Relaxed point defects in BaRu2Sb2 (I4/mmm)

Each is one defect in a periodic cell, named by the atoms that it adds and removes. Nearby atoms may have rearranged, and its site needn't be the most stable one. Unless it was free, the lattice is the bulk crystal's, which may come from another functional.

One Ru vacancy (Ba10Ru19Sb20), relaxed in r2SCAN:
49
Lattice="-8.9331 4.4665 0 -6.6998 -6.6998 -6.1742 4.4665 -4.4665 12.3483" pbc="T T T"
Ba -15.624 -2.233 -6.164
Sb -8.782 -4.474 -4.235
Ru -11.113 -4.489 -3.13
Ru -13.355 -2.287 -3.117
Ru -8.976 -2.179 -3.117
Ru -11.217 0.016 -3.126
Sb -6.704 -6.562 -1.984
Sb -6.7 -2.378 -1.973
Sb -11.165 -2.239 -1.805
Sb -2.207 -2.222 -1.788
Ba -4.491 -8.91 -0.037
Ba -8.93 -4.476 -0.019
Ba -4.477 -4.477 -0.018
Ba -8.909 -0.035 -0.04
Ba -4.463 -0.011 -0.01
Sb -6.705 -6.699 1.776
Sb -6.715 -2.252 1.756
Sb -2.239 -2.278 1.776
Sb -11.166 -2.24 1.803
Sb -6.684 2.192 1.778
Ru -8.93 -6.698 3.099
Ru -4.471 -6.705 3.089
Ru -11.159 -4.459 3.114
Ru -6.711 -4.471 3.078
Ru -2.242 -4.478 3.101
Ru -4.486 -2.257 3.065
Ru -8.931 -2.24 3.093
Ru 0.002 -2.204 3.094
Ru -2.287 -0.06 3.065
Ru -6.707 -0.022 3.07
Sb -4.459 -8.919 4.422
Sb -8.923 -4.469 4.414
Sb -4.486 -4.473 4.381
Sb 0.002 -4.461 4.369
Sb -4.496 -0.025 4.375
Ba -2.214 -2.204 6.13
Ba -6.7 -6.7 6.237
Ba -2.23 -6.687 6.182
Ba -6.724 -2.237 6.21
Sb -4.476 -4.419 7.958
Sb 0.01 -4.416 7.974
Sb -4.459 0.026 7.97
Sb -0.154 -8.92 8.126
Ru 0.051 -6.638 9.257
Ru -2.237 -4.5 9.284
Ru 2.252 -4.441 9.273
Ru -4.455 -2.212 9.266
Ru 0.011 -2.214 9.286
Sb -2.224 -2.241 10.556
